Relaxed surfaces of HfPbO4 (Cmmm)

Miller indices refer to the conventional cell with roughly a = 6.9 Å, b = 7.0 Å, c = 3.3 Å. A slab's termination, or an adsorbate's site, needn't be the most stable one. Unless it was free, the lattice is the bulk crystal's, which may come from another functional.

A (100) slab (3 Hf, 12 O and 3 Pb atoms), relaxed in r2SCAN:
18
Lattice="3.2862 0 0 0 6.982 0 0 0 24.5534" pbc="T T F"
O 1.643 0 7.568
O 0 2.148 8.578
O 0 4.834 8.578
Hf 0 0 8.673
Pb 1.643 3.491 8.865
O 1.643 0 10.134
O 1.643 3.491 10.966
Pb 1.643 0 12.277
O 0 1.45 12.277
Hf 0 3.491 12.277
O 0 5.532 12.277
O 1.643 3.491 13.588
O 1.643 0 14.419
Pb 1.643 3.491 15.688
Hf 0 0 15.881
O 0 2.148 15.975
O 0 4.834 15.975
O 1.643 0 16.986

A (100) slab with H added as an adsorbate (1 H, 6 Hf, 24 O and 6 Pb atoms, net moment 1 μB), relaxed in HSE06+D4 with the first 24 atoms held:
37
Lattice="6.5725 0 0 0 6.982 0 0 0 24.5534" pbc="T T F"
O 1.643 0 6.318
O 4.929 0 6.318
O 0 2.148 7.328
O 3.286 2.148 7.328
O 0 4.834 7.328
O 3.286 4.834 7.328
Hf 0 0 7.423
Hf 3.286 0 7.423
Pb 1.643 3.491 7.615
Pb 4.929 3.491 7.615
O 1.643 0 8.884
O 4.929 0 8.884
O 1.643 3.491 9.716
O 4.929 3.491 9.716
Pb 1.643 0 11.027
Pb 4.929 0 11.027
O 0 1.45 11.027
O 3.286 1.45 11.027
Hf 0 3.491 11.027
Hf 3.286 3.491 11.027
O 0 5.532 11.027
O 3.286 5.532 11.027
O 1.643 3.491 12.338
O 4.929 3.491 12.338
O 1.641 0.006 13.205
O 4.928 0.022 13.163
Pb 1.642 3.504 14.399
Hf 3.341 0.004 14.535
Hf 6.519 0.004 14.534
Pb 4.929 3.487 14.498
O 0.101 2.099 14.713
O 3.184 2.1 14.714
O 0.088 4.897 14.668
O 3.199 4.897 14.665
O 4.928 0.008 15.705
O 1.643 6.961 15.864
H 1.644 0.362 16.739

A (100) slab (6 Hf, 24 O and 6 Pb atoms), relaxed in HSE06+D4 with the first 24 atoms held:
36
Lattice="6.5725 0 0 0 6.982 0 0 0 24.5534" pbc="T T F"
O 1.643 0 6.318
O 4.929 0 6.318
O 0 2.148 7.328
O 3.286 2.148 7.328
O 0 4.834 7.328
O 3.286 4.834 7.328
Hf 0 0 7.423
Hf 3.286 0 7.423
Pb 1.643 3.491 7.615
Pb 4.929 3.491 7.615
O 1.643 0 8.884
O 4.929 0 8.884
O 1.643 3.491 9.716
O 4.929 3.491 9.716
Pb 1.643 0 11.027
Pb 4.929 0 11.027
O 0 1.45 11.027
O 3.286 1.45 11.027
Hf 0 3.491 11.027
Hf 3.286 3.491 11.027
O 0 5.532 11.027
O 3.286 5.532 11.027
O 1.643 3.491 12.338
O 4.929 3.491 12.338
O 1.643 0 13.141
O 4.929 0 13.141
Pb 1.643 3.491 14.408
Pb 4.929 3.491 14.408
Hf 0 0 14.603
Hf 3.286 0 14.603
O 0 2.165 14.676
O 3.286 2.165 14.676
O 0 4.817 14.676
O 3.286 4.817 14.676
O 1.643 0 15.697
O 4.929 0 15.697

A (100) slab with H added as an adsorbate (1 H, 6 Hf, 24 O and 6 Pb atoms), relaxed in HSE06+D4 with the first 24 atoms held:
37
Lattice="6.5725 0 0 0 6.982 0 0 0 24.5534" pbc="T T F"
O 1.643 0 6.318
O 4.929 0 6.318
O 0 2.148 7.328
O 3.286 2.148 7.328
O 0 4.834 7.328
O 3.286 4.834 7.328
Hf 0 0 7.423
Hf 3.286 0 7.423
Pb 1.643 3.491 7.615
Pb 4.929 3.491 7.615
O 1.643 0 8.884
O 4.929 0 8.884
O 1.643 3.491 9.716
O 4.929 3.491 9.716
Pb 1.643 0 11.027
Pb 4.929 0 11.027
O 0 1.45 11.027
O 3.286 1.45 11.027
Hf 0 3.491 11.027
Hf 3.286 3.491 11.027
O 0 5.532 11.027
O 3.286 5.532 11.027
O 1.643 3.491 12.338
O 4.929 3.491 12.338
O 1.644 -0.001 13.236
O 4.93 0.003 13.178
Pb 1.644 3.493 14.417
Pb 4.93 3.492 14.449
Hf 3.352 0.001 14.544
Hf 6.507 0.001 14.543
O 0.019 2.117 14.701
O 3.268 2.117 14.701
O 0.019 4.868 14.698
O 3.268 4.868 14.698
O 4.93 0.001 15.729
O 1.644 -0.001 15.856
H 1.643 0.034 16.81
